Relaxed surfaces of HfSbIr (F-43m)

Miller indices refer to the conventional cell with roughly a = 6.3 Å. A slab's termination, or an adsorbate's site, needn't be the most stable one. Unless it was free, the lattice is the bulk crystal's, which may come from another functional.

A (110) slab (7 Hf, 7 Ir and 7 Sb atoms), relaxed in r2SCAN+rVV10:
21
Lattice="4.4435 0 0 0 6.284 0 0 0 28.3305" pbc="T T F"
Sb 0 3.263 7.293
Hf 0 0.037 7.606
Ir 2.222 1.543 7.68
Hf 2.222 3.111 9.678
Ir 0 4.741 9.74
Sb 2.222 6.236 9.759
Ir 2.222 1.55 11.949
Sb 0 3.124 11.937
Hf 0 6.273 11.954
Hf 2.222 3.125 14.165
Ir 0 4.697 14.165
Sb 2.222 6.263 14.165
Ir 2.222 1.55 16.381
Sb 0 3.124 16.393
Hf 0 6.273 16.377
Ir 0 4.741 18.591
Sb 2.222 6.236 18.571
Hf 2.222 3.111 18.653
Hf 0 0.037 20.724
Ir 2.222 1.543 20.65
Sb 0 3.263 21.038

A (331) slab (10 Hf, 10 Ir and 10 Sb atoms), relaxed in r2SCAN+rVV10 with the first 12 atoms held:
30
Lattice="4.4435 0 0 2.2217 9.6843 0 0 0 28.6957" pbc="T T F"
Sb 4.443 4.078 11.825
Ir 2.222 2.549 12.185
Hf 4.443 1.019 12.546
Sb 2.222 7.646 13.267
Ir 4.443 6.116 13.627
Hf 2.222 4.587 13.987
Sb 2.222 1.529 14.708
Ir 0 0 15.069
Hf 4.443 8.155 15.429
Sb 4.443 5.097 16.15
Ir 2.222 3.568 16.51
Hf 4.443 2.039 16.871
Sb 4.444 2.922 7.585
Ir 2.222 1.49 8.056
Hf 2.222 9.617 8.32
Sb 2.222 6.652 8.774
Ir 4.444 5.046 9.325
Hf 2.222 3.581 9.637
Sb 2.222 0.468 10.457
Ir 2.222 8.673 10.753
Hf 4.444 7.085 11.055
Sb 2.222 8.665 17.609
Ir 4.443 7.177 17.938
Hf 2.222 5.612 18.329
Sb 2.222 2.475 18.991
Ir 4.443 1.013 19.398
Hf 4.443 9.138 19.785
Ir 2.222 4.518 20.628
Sb 4.443 6.249 20.651
Hf 4.443 3.116 21.012

A (100) slab (10 Hf, 10 Ir and 10 Sb atoms), relaxed in r2SCAN+rVV10:
30
Lattice="6.284 0 0 0 6.284 0 0 0 30.7101" pbc="T T F"
Ir 1.571 4.713 7.89
Sb 3.276 0.134 8.924
Sb 6.15 3.008 8.924
Hf 3.104 3.18 9.161
Hf 0.038 6.246 9.161
Ir 1.571 1.571 10.686
Ir 4.713 4.713 10.686
Hf 3.141 -0.001 12.189
Sb 6.282 0.003 12.24
Hf 0.001 3.143 12.189
Sb 3.144 3.14 12.24
Ir 4.713 1.571 13.782
Ir 1.571 4.713 13.783
Hf 0.001 0 15.355
Sb 3.142 0 15.355
Sb 0 3.142 15.355
Hf 3.141 3.142 15.355
Ir 1.571 1.571 16.927
Ir 4.713 4.713 16.928
Hf 3.141 0.001 18.521
Hf 0.001 3.142 18.521
Sb 3.144 3.145 18.47
Sb 6.282 6.282 18.47
Ir 4.713 1.571 20.024
Ir 1.571 4.713 20.024
Hf 0.038 0.038 21.549
Hf 3.104 3.104 21.549
Sb 6.15 3.276 21.786
Sb 3.276 6.15 21.786
Ir 1.571 1.571 22.82

A (110) slab (10 Hf, 10 Ir and 10 Sb atoms), relaxed in r2SCAN+rVV10 with the first 6 atoms held:
30
Lattice="4.4435 0 0 0 6.284 0 0 0 34.9957" pbc="T T F"
Hf 0 0 16.387
Ir 2.222 1.571 16.387
Sb 0 3.142 16.387
Sb 2.222 0 18.609
Hf 2.222 3.142 18.609
Ir 0 4.713 18.609
Sb 0 3.279 7.297
Hf 0 0.054 7.61
Ir 2.222 1.559 7.684
Hf 2.222 3.127 9.681
Ir 0 4.758 9.744
Sb 2.222 6.253 9.762
Sb 0 3.142 11.939
Hf 0 0.006 11.957
Ir 2.222 1.567 11.953
Hf 2.222 3.141 14.164
Ir 0 4.713 14.172
Sb 2.222 6.281 14.17
Hf 0 -0.001 20.831
Ir 2.222 1.571 20.824
Sb 0 3.139 20.825
Hf 2.222 3.148 23.039
Ir 0 4.709 23.043
Sb 2.222 0 23.057
Sb 0 3.111 25.233
Ir 2.222 1.616 25.252
Hf 0 6.269 25.315
Ir 0 4.701 27.312
Hf 2.222 3.196 27.386
Sb 2.222 0.137 27.698
